Relaxed structures: Pd3Se8

In Pd3Se8, one Pd atom in 9 was replaced by Fe, Ni or Cu. All runs used one cell of 33 atoms, in which the atoms and the lattice relaxed.

Pd3Se8 (R-3), relaxed in r2SCAN:
{"group": "R-3", "cell": {"a": 8.877, "c": 10.41}, "sites": [["Pd", "9d", 0, 0.5, 0.5], ["Se", "6c", 0, 0, 0.1127], ["Se", "18f", 0.0231, 0.7592, 0.3719]]}

Pd3Se8 (R-3), relaxed in r2SCAN+rVV10:
{"group": "R-3", "cell": {"a": 8.809, "c": 10.344}, "sites": [["Pd", "9d", 0, 0.5, 0.5], ["Se", "6c", 0, 0, 0.1136], ["Se", "18f", 0.0224, 0.7608, 0.3733]]}

Fe substituting for Pd in Pd3Se8 (R-3), 1 in 9, relaxed in r2SCAN:
{"group": "P-1", "cell": {"a": 8.721, "b": 8.777, "c": 10.357, "alpha": 89.32, "beta": 89.3, "gamma": 60.85}, "sites": [["Fe", "1b", 0, 0, 0.5], ["Pd", "1f", 0.5, 0, 0.5], ["Pd", "1g", 0, 0.5, 0.5], ["Pd", "2i", 0.1661, 0.6659, 0.8291], ["Pd", "2i", 0.3292, 0.8355, 0.1689], ["Pd", "2i", 0.3356, 0.333, 0.1706], ["Se", "2i", 0.0717, 0.8557, 0.0374], ["Se", "2i", 0.0903, 0.5944, 0.2954], ["Se", "2i", 0.1453, 0.4285, 0.9614], ["Se", "2i", 0.155, 0.1545, 0.4501], ["Se", "2i", 0.1663, 0.1667, 0.2192], ["Se", "2i", 0.1788, 0.9074, 0.6934], ["Se", "2i", 0.2213, 0.7567, 0.3788], ["Se", "2i", 0.2643, 0.4747, 0.6233], ["Se", "2i", 0.4052, 0.188, 0.7049], ["Se", "2i", 0.4285, 0.9261, 0.961], ["Se", "2i", 0.4784, 0.761, 0.6223], ["Se", "2i", 0.4991, 0.4997, 0.115]]}

Fe substituting for Pd in Pd3Se8 (R-3), 1 in 9, relaxed in PBEsol (doubtful: the cells may differ in a second way, such as a distortion that only some of them made, so their differences needn't come from the stated change):
{"group": "P-1", "cell": {"a": 8.593, "b": 8.63, "c": 10.095, "alpha": 89.78, "beta": 89.75, "gamma": 60.52}, "sites": [["Fe", "1b", 0, 0, 0.5], ["Pd", "1f", 0.5, 0, 0.5], ["Pd", "1g", 0, 0.5, 0.5], ["Pd", "2i", 0.1674, 0.6647, 0.8288], ["Pd", "2i", 0.3298, 0.834, 0.1694], ["Pd", "2i", 0.3359, 0.3329, 0.1711], ["Se", "2i", 0.0678, 0.852, 0.0439], ["Se", "2i", 0.0824, 0.5962, 0.2877], ["Se", "2i", 0.149, 0.4198, 0.9551], ["Se", "2i", 0.1547, 0.1551, 0.4562], ["Se", "2i", 0.1657, 0.1673, 0.2119], ["Se", "2i", 0.1731, 0.9141, 0.6976], ["Se", "2i", 0.2259, 0.7543, 0.3857], ["Se", "2i", 0.2682, 0.4778, 0.6154], ["Se", "2i", 0.4034, 0.1834, 0.7112], ["Se", "2i", 0.4219, 0.93, 0.9549], ["Se", "2i", 0.4818, 0.7531, 0.6149], ["Se", "2i", 0.4998, 0.4997, 0.8791]]}

Ni substituting for Pd in Pd3Se8 (R-3), 1 in 9, relaxed in r2SCAN:
{"group": "P-1", "cell": {"a": 8.771, "b": 8.846, "c": 10.383, "alpha": 89.65, "beta": 89.92, "gamma": 60.38}, "sites": [["Ni", "1b", 0, 0, 0.5], ["Pd", "1f", 0.5, 0, 0.5], ["Pd", "1g", 0, 0.5, 0.5], ["Pd", "2i", 0.1666, 0.6672, 0.8316], ["Pd", "2i", 0.3317, 0.8335, 0.1671], ["Pd", "2i", 0.3339, 0.3323, 0.1686], ["Se", "2i", 0.0722, 0.8559, 0.0378], ["Se", "2i", 0.0948, 0.5923, 0.2959], ["Se", "2i", 0.1445, 0.4299, 0.9617], ["Se", "2i", 0.1619, 0.1572, 0.4493], ["Se", "2i", 0.1661, 0.1664, 0.2221], ["Se", "2i", 0.1836, 0.9051, 0.6965], ["Se", "2i", 0.2246, 0.7525, 0.3743], ["Se", "2i", 0.2616, 0.4764, 0.6264], ["Se", "2i", 0.4063, 0.1896, 0.7059], ["Se", "2i", 0.429, 0.9266, 0.9609], ["Se", "2i", 0.4775, 0.7628, 0.6253], ["Se", "2i", 0.5, 0.4992, 0.1138]]}

Ni substituting for Pd in Pd3Se8 (R-3), 1 in 9, relaxed in PBEsol (doubtful: the cells may differ in a second way, such as a distortion that only some of them made, so their differences needn't come from the stated change):
{"group": "P-1", "cell": {"a": 8.631, "b": 8.639, "c": 10.138, "alpha": 90.01, "beta": 90.06, "gamma": 119.92}, "sites": [["Ni", "1d", 0.5, 0, 0], ["Pd", "1a", 0, 0, 0], ["Pd", "1e", 0.5, 0.5, 0], ["Pd", "2i", 0.1662, 0.3329, 0.3319], ["Pd", "2i", 0.1681, 0.8337, 0.3327], ["Pd", "2i", 0.3336, 0.6674, 0.6687], ["Se", "2i", 0.0002, 0.5001, 0.6209], ["Se", "2i", 0.0196, 0.7541, 0.8815], ["Se", "2i", 0.0794, 0.9323, 0.5466], ["Se", "2i", 0.0975, 0.1853, 0.7866], ["Se", "2i", 0.234, 0.4811, 0.8815], ["Se", "2i", 0.2683, 0.7501, 0.1173], ["Se", "2i", 0.3221, 0.9145, 0.7976], ["Se", "2i", 0.3335, 0.1672, 0.2841], ["Se", "2i", 0.3381, 0.1598, 0.0421], ["Se", "2i", 0.3519, 0.4206, 0.5463], ["Se", "2i", 0.4142, 0.5979, 0.212], ["Se", "2i", 0.4311, 0.8514, 0.4554]]}

Cu substituting for Pd in Pd3Se8 (R-3), 1 in 9, relaxed in r2SCAN:
{"group": "P-1", "cell": {"a": 8.804, "b": 8.856, "c": 10.409, "alpha": 89.68, "beta": 89.99, "gamma": 60.5}, "sites": [["Cu", "1f", 0.5, 0, 0.5], ["Pd", "1b", 0, 0, 0.5], ["Pd", "1g", 0, 0.5, 0.5], ["Pd", "2i", 0.1665, 0.6669, 0.8342], ["Pd", "2i", 0.3325, 0.3333, 0.1647], ["Pd", "2i", 0.3341, 0.8328, 0.1661], ["Se", "2i", 0.0715, 0.8565, 0.0397], ["Se", "2i", 0.0981, 0.5916, 0.295], ["Se", "2i", 0.1431, 0.4287, 0.9591], ["Se", "2i", 0.1647, 0.1686, 0.4478], ["Se", "2i", 0.1653, 0.1679, 0.2222], ["Se", "2i", 0.1909, 0.9022, 0.7068], ["Se", "2i", 0.2375, 0.7421, 0.3716], ["Se", "2i", 0.2603, 0.4788, 0.6309], ["Se", "2i", 0.4084, 0.1911, 0.7046], ["Se", "2i", 0.4296, 0.9261, 0.9613], ["Se", "2i", 0.4783, 0.7671, 0.6309], ["Se", "2i", 0.4996, 0.4984, 0.1135]]}

Cu substituting for Pd in Pd3Se8 (R-3), 1 in 9, relaxed in PBEsol (doubtful: this method may have relaxed the cell to another structure than the given one):
{"group": "P-1", "cell": {"a": 8.624, "b": 8.684, "c": 9.752, "alpha": 89.84, "beta": 89.99, "gamma": 60.35}, "sites": [["Cu", "1d", 0.5, 0, 0], ["Pd", "1c", 0, 0.5, 0], ["Pd", "1e", 0.5, 0.5, 0], ["Pd", "2i", 0.1662, 0.6673, 0.3344], ["Pd", "2i", 0.1667, 0.1674, 0.3333], ["Pd", "2i", 0.3328, 0.8339, 0.667], ["Se", "2i", 0.0005, 0.0008, 0.376], ["Se", "2i", 0.0182, 0.2306, 0.8962], ["Se", "2i", 0.0877, 0.3528, 0.5642], ["Se", "2i", 0.1039, 0.5804, 0.7677], ["Se", "2i", 0.232, 0.7549, 0.8991], ["Se", "2i", 0.2516, 0.9833, 0.1011], ["Se", "2i", 0.3194, 0.1016, 0.77], ["Se", "2i", 0.3313, 0.3366, 0.0414], ["Se", "2i", 0.3331, 0.3345, 0.2883], ["Se", "2i", 0.3465, 0.5656, 0.5647], ["Se", "2i", 0.4196, 0.6869, 0.2316], ["Se", "2i", 0.4351, 0.913, 0.4353]]}

Cu substituting for Pd in Pd3Se8 (R-3), 1 in 9, relaxed in r2SCAN+rVV10:
{"group": "P-1", "cell": {"a": 8.755, "b": 8.786, "c": 10.333, "alpha": 89.81, "beta": 89.99, "gamma": 60.41}, "sites": [["Cu", "1f", 0.5, 0, 0.5], ["Pd", "1b", 0, 0, 0.5], ["Pd", "1g", 0, 0.5, 0.5], ["Pd", "2i", 0.1664, 0.6669, 0.8345], ["Pd", "2i", 0.3324, 0.3331, 0.1644], ["Pd", "2i", 0.3341, 0.8327, 0.1658], ["Se", "2i", 0.0698, 0.8557, 0.0411], ["Se", "2i", 0.0963, 0.5929, 0.2934], ["Se", "2i", 0.1437, 0.4262, 0.9574], ["Se", "2i", 0.166, 0.167, 0.2216], ["Se", "2i", 0.166, 0.168, 0.4489], ["Se", "2i", 0.1904, 0.9041, 0.708], ["Se", "2i", 0.2399, 0.7406, 0.373], ["Se", "2i", 0.2614, 0.4797, 0.6295], ["Se", "2i", 0.4068, 0.1903, 0.7061], ["Se", "2i", 0.427, 0.9281, 0.9596], ["Se", "2i", 0.4792, 0.7643, 0.6294], ["Se", "2i", 0.4994, 0.4988, 0.1145]]}
